Relaxed structures: Cmc21 Cs2Se3(110) on Pmn21 Ag3PSe4(010)

1 cell of Cs2Se3(110) on 1 of Ag3PSe4(010), with [1-10] along [001]; the film is strained by −2.4% and −2.4% in the plane and +1.7% along its normal. The learned potential PET-MAD placed the film on the substrate, for up to three pairs of terminations. DFT then relaxed up to 6 Å on each side of the interface, with the rest of the substrate held and the rest of the film rigid, and the same atoms of each slab alone.

The interface (24 Ag, 16 Cs, 8 P and 56 Se atoms), relaxed in r2SCAN+rVV10:
104
Lattice="6.8173 0 0 0 7.9721 0 0 0 69.12" pbc="T T F"
Se 3.828 1.784 7.46
Se 3.832 6.195 7.458
Se 0.912 7.962 8.448
P 3.138 0.003 8.603
Ag 6.082 2.116 8.604
Ag 6.08 5.837 8.591
Ag 3.67 3.989 8.963
Se 0.799 3.983 9.492
Se 4.055 0.003 10.662
Ag 6.797 0 10.933
Se 4.387 3.985 11.495
P 6.618 3.987 11.473
Ag 3.01 1.806 12.227
Ag 3.01 6.166 12.227
Se 0.468 2.17 12.554
Se 0.468 5.802 12.554
Se 3.877 1.816 14.763
Se 3.877 6.157 14.763
Ag 6.419 2.18 15.091
Ag 6.419 5.792 15.091
Se 0.975 0 15.839
P 3.195 0 15.883
Ag 3.405 3.986 16.208
Se 0.72 3.986 16.583
Se 4.129 0 17.901
Ag 6.814 0 18.275
Se 4.384 3.986 18.644
P 6.604 3.986 18.601
Ag 3.01 1.806 19.393
Ag 3.01 6.166 19.393
Se 0.468 2.17 19.72
Se 0.468 5.802 19.72
Se 3.877 1.816 21.929
Se 3.877 6.157 21.929
Ag 6.419 2.18 22.257
Ag 6.419 5.792 22.257
Se 0.975 0 23.005
P 3.195 0 23.049
Ag 3.405 3.986 23.374
Se 0.72 3.986 23.749
Se 4.129 0 25.066
Ag 6.814 0 25.441
Se 4.384 3.986 25.81
P 6.604 3.986 25.767
Ag 3.01 1.806 26.558
Ag 3.01 6.166 26.558
Se 0.468 2.17 26.886
Se 0.468 5.802 26.886
Se 3.877 1.816 29.095
Se 3.877 6.157 29.095
Ag 6.419 2.18 29.423
Ag 6.419 5.792 29.423
Se 0.986 0.002 30.218
P 3.217 7.968 30.195
Ag 3.41 3.984 30.68
Se 0.681 3.997 30.938
Se 4.276 7.952 32.161
Ag 0.32 7.968 32.775
Ag 2.73 1.891 32.965
P 6.595 4.025 32.996
Se 4.349 4.009 33.167
Ag 2.755 6.178 33.265
Se 0.511 2.233 34.178
Se 0.439 5.79 34.239
Cs 4.726 1.197 36.227
Se 1.474 7.909 36.291
Se 6.755 6.735 37.694
Cs 1.255 3.255 37.943
Se 4.672 4.133 38.441
Se 6.294 0.286 39.432
Cs 2.931 7.092 39.544
Se 4 2.737 40.256
Se 2.529 4.112 41.535
Cs 5.959 5.341 41.701
Cs 0.483 1.353 42.668
Se 3.911 0.119 42.835
Se 2.438 6.726 44.113
Cs 3.546 3.14 44.867
Se 0.178 4.111 45.067
Se 1.841 0.141 45.957
Cs 5.297 7.127 46.157
Se 6.403 2.738 46.923
Se 4.926 4.112 48.188
Cs 1.539 5.341 48.354
Cs 2.88 1.353 49.321
Se 6.308 0.119 49.488
Se 4.835 6.726 50.766
Cs 5.944 3.14 51.52
Se 2.575 4.111 51.72
Se 4.239 0.141 52.61
Cs 0.877 7.127 52.81
Se 1.983 2.738 53.576
Se 0.506 4.112 54.841
Cs 3.936 5.341 55.007
Cs 5.278 1.353 55.974
Se 1.888 0.119 56.141
Se 0.399 6.694 57.382
Cs 1.472 3.122 58.228
Se 4.924 4.219 58.3
Se 6.577 0.096 59.224
Cs 3.188 7.201 59.529
Se 4.407 2.82 60.151
Se 3.084 4.133 61.612
Cs 6.475 5.216 61.586

The strained slab of Cmc21 Cs2Se3(110) alone (16 Cs and 24 Se atoms), relaxed in r2SCAN+rVV10:
40
Lattice="6.8173 0 0 0 7.9721 0 0 0 40.32" pbc="T T F"
Se 1.31 0.109 7.385
Cs 4.731 1.194 7.416
Se 6.805 6.769 8.848
Cs 1.203 3.177 9.468
Se 4.63 4.039 9.776
Se 6.284 0.196 10.697
Cs 2.919 7.074 10.766
Se 3.989 2.672 11.621
Se 2.499 4.075 12.857
Cs 5.929 5.304 13.024
Cs 0.453 1.316 13.99
Se 3.881 0.082 14.158
Se 2.408 6.689 15.435
Cs 3.517 3.103 16.189
Se 0.148 4.073 16.39
Se 1.811 0.104 17.28
Cs 5.267 7.09 17.48
Se 6.373 2.701 18.245
Se 4.896 4.075 19.51
Cs 1.509 5.304 19.677
Cs 2.85 1.316 20.643
Se 6.279 0.082 20.811
Se 4.805 6.689 22.088
Cs 5.914 3.103 22.842
Se 2.545 4.073 23.043
Se 4.209 0.104 23.933
Cs 0.847 7.09 24.133
Se 1.953 2.701 24.899
Se 0.476 4.075 26.163
Cs 3.906 5.304 26.33
Cs 5.248 1.316 27.296
Se 1.859 0.082 27.464
Se 0.369 6.657 28.705
Cs 1.443 3.085 29.551
Se 4.894 4.182 29.623
Se 6.547 0.059 30.547
Cs 3.158 7.164 30.851
Se 4.377 2.782 31.473
Se 3.054 4.096 32.935
Cs 6.445 5.179 32.909
